Relaxed structures: P63/mmc Mg(10-11) on I-43m Pd16S7(110)

6 cells of Mg(10-11) on 2 of Pd16S7(110), with [01-1-1] along [1-1-1]; the film is strained by +4.4% and −2.3% in the plane and −0.8% along its normal. The learned potential PET-MAD placed the film on the substrate, for up to three pairs of terminations. DFT then relaxed up to 6 Å on each side of the interface, with the rest of the substrate held and the rest of the film rigid, and the same atoms of each slab alone.

The interface (Mg60Pd64S28), relaxed in r2SCAN+rVV10:
152
Lattice="7.7564 0 0 2.5854 14.6255 0 0 0 35.84" pbc="T T F"
S 2.658 3.763 6.698
S 7.829 11.076 6.698
S 6.956 2.208 6.757
S 7.517 7.3 6.757
S 4.37 9.521 6.757
S 4.931 14.612 6.757
Pd 4.835 3.132 6.906
Pd 1.336 5.606 6.903
Pd 2.25 10.444 6.906
Pd 6.507 12.919 6.903
Pd 6.001 0.082 7.07
Pd 5.833 5.687 7.067
Pd 3.416 7.395 7.07
Pd 3.248 13 7.067
Pd 0.663 0.944 8.233
Pd 5.834 8.257 8.233
Pd 3.78 0.909 8.314
Pd 7.355 3.869 8.314
Pd 8.951 8.222 8.314
Pd 4.77 11.181 8.314
Pd 2.203 3.114 8.846
S 4.368 6.177 8.789
Pd 7.374 10.427 8.846
S 9.539 13.489 8.789
Pd 4.729 3.994 9.47
Pd 2.188 5.788 9.468
Pd 2.143 11.307 9.47
Pd 7.359 13.101 9.468
S 5.128 1.804 9.938
S 7.749 5.434 9.94
S 2.543 9.116 9.938
S 5.163 12.746 9.94
Pd 2.156 0.304 10.475
Pd 7.323 2.133 10.476
Pd 7.327 7.616 10.475
Pd 4.738 9.446 10.476
Pd 4.744 6.708 10.99
Pd 9.915 14.02 10.99
S 1.774 2.511 11.09
S 6.944 9.824 11.09
Pd 4.744 0.273 11.558
Pd 6.432 4.563 11.558
Pd 2.158 7.586 11.558
Pd 3.847 11.876 11.558
Pd 3.185 4.505 11.66
Pd 8.356 11.817 11.66
S 0.063 0.064 13.064
Pd 6.438 1.857 13.144
S 4.95 3.605 13.117
S 1.783 5.886 13.068
Pd 7.36 6.648 13.059
S 5.184 7.29 13.113
Pd 3.877 9.139 13.141
Pd 8.365 9.276 13.093
S 2.452 10.944 13.128
Pd 5.975 10.957 13.065
Pd 4.809 14.009 13.114
Pd 3.229 1.949 13.209
Pd 0.794 3.625 13.157
S 7.032 13.385 13.237
Pd 2.185 7.484 14.645
Pd 8.484 11.803 14.581
Pd 6.334 4.506 14.674
Pd 3.906 11.853 14.672
Pd 3.208 4.386 14.796
Pd 4.867 0.333 14.9
S 6.963 10.022 14.972
S 1.745 2.569 15.107
Pd 10.005 14.007 15.137
Pd 4.715 6.648 15.212
Pd 7.341 7.85 15.505
Pd 2.257 0.401 15.653
Pd 4.875 9.467 15.796
Pd 7.349 2.207 15.898
S 7.613 5.689 16.086
S 5.163 12.844 16.338
S 2.755 8.852 16.36
S 5.318 1.583 16.843
Pd 2.261 11.004 16.778
Pd 7.387 12.952 16.77
Pd 1.986 5.781 16.875
Pd 4.753 3.794 17.129
S 9.601 13.208 17.246
S 4.235 6.002 17.388
Pd 7.054 10.417 17.403
Pd 2.052 2.652 17.513
Pd 8.759 8.409 17.804
Pd 0.54 0.486 17.881
Pd 5.939 7.606 17.889
Pd 7.475 4.4 17.996
Pd 5.957 14.538 18.386
Mg 3.925 12.538 18.461
Pd 4.449 10.026 18.608
Mg 8.578 14.551 19.02
Mg 3.3 7.69 19.076
Mg 4.132 2.259 19.177
Mg 2.26 4.534 19.205
Mg 7.988 6.584 19.265
Mg 9.407 10.461 19.257
Mg 5.43 5.099 19.503
Mg 6.667 12.169 19.463
Mg 7.598 2.484 19.567
Mg 6.724 9.228 19.652
Mg 1.702 0.377 20.151
Mg 3.914 9.971 21.248
Mg 4.355 0.113 21.504
Mg 9.221 12.418 21.596
Mg 7.875 4.972 21.677
Mg 5.777 7.39 21.668
Mg 2.281 2.747 21.786
Mg 8.954 8.146 21.821
Mg 3.249 5.68 21.892
Mg 5.36 3.13 22.011
Mg 7.392 0.734 22.129
Mg 4.553 12.811 22.122
Mg 6.815 10.519 22.226
Mg 2.354 0.642 24.081
Mg 7.956 3.08 24.081
Mg 5.801 5.517 24.081
Mg 3.647 7.955 24.081
Mg 9.248 10.393 24.081
Mg 7.094 12.83 24.081
Mg 5.511 1.127 24.509
Mg 3.357 3.565 24.509
Mg 1.202 6.002 24.509
Mg 6.804 8.44 24.509
Mg 4.65 10.877 24.509
Mg 2.495 13.315 24.509
Mg 0.297 1.055 26.465
Mg 5.898 3.493 26.465
Mg 3.744 5.93 26.465
Mg 1.589 8.368 26.465
Mg 7.191 10.806 26.465
Mg 5.037 13.243 26.465
Mg 3.441 1.552 26.925
Mg 1.287 3.989 26.925
Mg 6.889 6.427 26.925
Mg 4.734 8.864 26.925
Mg 2.58 11.302 26.925
Mg 8.181 13.74 26.925
Mg 6.013 1.466 28.91
Mg 3.859 3.903 28.91
Mg 1.704 6.341 28.91
Mg 7.306 8.779 28.91
Mg 5.152 11.216 28.91
Mg 2.997 13.654 28.91
Mg 1.341 1.987 29.29
Mg 6.943 4.425 29.29
Mg 4.789 6.862 29.29
Mg 2.634 9.3 29.29
Mg 8.236 11.737 29.29
Mg 6.081 14.175 29.29

The strained slab of P63/mmc Mg(10-11) alone (Mg60), relaxed in r2SCAN+rVV10:
60
Lattice="7.7564 0 0 2.5854 14.6255 0 0 0 23.04" pbc="T T F"
Mg 4.427 2.221 6.359
Mg 2.272 4.659 6.359
Mg 7.874 7.097 6.359
Mg 5.719 9.534 6.359
Mg 3.565 11.972 6.359
Mg 9.167 14.409 6.359
Mg 1.902 0.307 6.746
Mg 7.504 2.745 6.746
Mg 5.349 5.182 6.746
Mg 3.195 7.62 6.746
Mg 8.797 10.057 6.746
Mg 6.642 12.495 6.746
Mg 4.473 0.213 8.779
Mg 2.319 2.651 8.779
Mg 7.921 5.088 8.779
Mg 5.766 7.526 8.779
Mg 3.612 9.964 8.779
Mg 9.213 12.401 8.779
Mg 7.61 0.722 9.233
Mg 5.455 3.16 9.233
Mg 3.301 5.597 9.233
Mg 8.903 8.035 9.233
Mg 6.748 10.472 9.233
Mg 4.594 12.91 9.233
Mg 2.389 0.65 11.304
Mg 7.991 3.088 11.304
Mg 5.836 5.525 11.304
Mg 3.682 7.963 11.304
Mg 9.284 10.4 11.304
Mg 7.129 12.838 11.304
Mg 5.546 1.135 11.732
Mg 3.392 3.572 11.732
Mg 1.237 6.01 11.732
Mg 6.839 8.447 11.732
Mg 4.685 10.885 11.732
Mg 2.53 13.323 11.732
Mg 0.332 1.063 13.688
Mg 5.934 3.501 13.688
Mg 3.779 5.938 13.688
Mg 1.624 8.376 13.688
Mg 7.226 10.813 13.688
Mg 5.072 13.251 13.688
Mg 3.477 1.559 14.148
Mg 1.322 3.997 14.148
Mg 6.924 6.434 14.148
Mg 4.769 8.872 14.148
Mg 2.615 11.31 14.148
Mg 8.216 13.747 14.148
Mg 6.049 1.473 16.133
Mg 3.894 3.911 16.133
Mg 1.739 6.349 16.133
Mg 7.341 8.786 16.133
Mg 5.187 11.224 16.133
Mg 3.032 13.661 16.133
Mg 1.376 1.995 16.513
Mg 6.978 4.432 16.513
Mg 4.824 6.87 16.513
Mg 2.669 9.307 16.513
Mg 8.271 11.745 16.513
Mg 6.116 14.183 16.513

The interface (Mg60Pd64S28), relaxed in r2SCAN+rVV10:
152
Lattice="7.7564 0 0 2.5854 14.6255 0 0 0 35.84" pbc="T T F"
Pd 0.542 0.77 6.571
Pd 3.704 0.821 6.629
Pd 7.299 3.764 6.631
Pd 5.713 8.082 6.571
Pd 8.875 8.133 6.629
Pd 4.714 11.077 6.631
S 4.38 6.198 6.849
S 9.551 13.511 6.849
Pd 2.138 3.016 7.253
Pd 7.309 10.328 7.253
Pd 4.721 4.003 7.52
Pd 2.197 5.784 7.523
Pd 2.136 11.316 7.52
Pd 7.368 13.096 7.523
S 5.205 1.847 7.914
S 7.758 5.52 7.92
S 2.619 9.16 7.914
S 5.172 12.832 7.92
Pd 2.097 0.311 8.729
Pd 7.347 2.081 8.731
Pd 7.268 7.624 8.729
Pd 4.761 9.394 8.731
Pd 4.67 6.606 9.137
Pd 9.841 13.918 9.137
S 1.755 2.487 9.418
S 6.926 9.8 9.418
Pd 4.748 0.34 9.604
Pd 6.488 4.587 9.61
Pd 2.162 7.652 9.604
Pd 3.902 11.899 9.61
Pd 3.136 4.433 9.744
Pd 8.307 11.745 9.744
S 5.028 3.682 11.205
S 1.785 5.975 11.2
S 5.141 7.279 11.249
S 2.442 10.994 11.205
S 6.955 13.288 11.2
S 10.311 14.592 11.249
Pd 6.427 1.842 11.271
Pd 3.206 1.926 11.261
Pd 0.748 3.666 11.266
Pd 7.337 6.679 11.269
Pd 3.842 9.155 11.271
Pd 8.377 9.239 11.261
Pd 5.919 10.979 11.266
Pd 4.752 13.991 11.269
Pd 3.185 4.505 12.72
Pd 8.356 11.817 12.72
Pd 4.744 0.273 12.821
Pd 6.432 4.563 12.821
Pd 2.158 7.586 12.821
Pd 3.847 11.876 12.821
S 1.764 2.528 13.22
S 6.952 9.853 13.229
Pd 4.744 6.715 13.383
Pd 9.918 14.023 13.409
Pd 2.162 0.353 13.906
Pd 7.335 2.146 13.918
Pd 7.343 7.664 13.856
Pd 4.764 9.47 13.883
S 7.719 5.494 14.408
S 2.58 9.124 14.45
S 5.186 12.811 14.399
S 5.158 1.763 14.475
Pd 4.733 3.937 14.928
Pd 7.372 13.134 14.924
Pd 2.127 5.769 14.952
Pd 2.24 11.308 14.982
Pd 2.131 3.054 15.416
Pd 7.447 10.418 15.401
S 4.314 6.118 15.548
S 9.554 13.482 15.637
Pd 7.319 3.989 16.048
Pd 5.772 8.132 16.017
Pd 9.005 8.187 16.046
Pd 4.865 11.278 16.034
Pd 0.528 0.796 16.128
Pd 3.87 0.858 16.11
Pd 4.66 3.05 17.532
Pd 3.452 7.416 17.533
Pd 5.706 5.611 17.551
S 7.42 7.368 17.575
S 4.701 9.567 17.603
Pd 2.453 10.217 17.647
S 8.004 10.995 17.584
Pd 6.614 12.909 17.591
S 4.889 14.573 17.634
S 6.95 2.351 17.662
S 2.395 3.52 17.656
Pd 1.208 5.592 17.716
Mg 4.188 12.238 18.502
Pd 9.381 12.811 18.613
Pd 5.421 0.61 18.845
Mg 0.262 0.491 18.993
Mg 3.55 5.364 19.135
Mg 1.442 7.924 19.178
Mg 6.592 9.996 19.213
Mg 3.107 1.574 19.36
Mg 0.782 3.666 19.536
Mg 5.696 3.291 19.735
Mg 6.666 6.205 19.833
Mg 4.218 8.41 19.881
Mg 1.947 10.756 20.123
Mg 7.205 13.065 20.073
Mg 2.415 13.325 21.408
Mg 5.443 1.017 21.595
Mg 1.364 5.92 21.693
Mg 4.74 10.939 21.689
Mg 3.378 3.51 21.816
Mg 6.919 8.432 21.796
Mg 0.895 1.653 21.993
Mg 4.444 6.405 22.167
Mg 6.631 4.066 22.297
Mg 2.27 8.826 22.274
Mg 5.47 13.882 22.257
Mg 7.779 11.314 22.356
Mg 3.472 1.53 24.207
Mg 1.317 3.968 24.207
Mg 6.919 6.406 24.207
Mg 4.765 8.843 24.207
Mg 2.61 11.281 24.207
Mg 8.212 13.718 24.207
Mg 6.629 2.015 24.635
Mg 4.475 4.453 24.635
Mg 2.32 6.89 24.635
Mg 7.922 9.328 24.635
Mg 5.767 11.765 24.635
Mg 3.613 14.203 24.635
Mg 1.415 1.943 26.591
Mg 7.016 4.381 26.591
Mg 4.862 6.818 26.591
Mg 2.707 9.256 26.591
Mg 8.309 11.694 26.591
Mg 6.154 14.131 26.591
Mg 6.714 0.002 27.051
Mg 4.559 2.44 27.051
Mg 2.405 4.877 27.051
Mg 8.007 7.315 27.051
Mg 5.852 9.752 27.051
Mg 3.697 12.19 27.051
Mg 7.131 2.354 29.035
Mg 4.977 4.792 29.035
Mg 2.822 7.229 29.035
Mg 8.424 9.667 29.035
Mg 6.269 12.104 29.035
Mg 4.115 14.542 29.035
Mg 4.614 0.437 29.416
Mg 2.459 2.875 29.416
Mg 8.061 5.313 29.416
Mg 5.907 7.75 29.416
Mg 3.752 10.188 29.416
Mg 9.354 12.625 29.416
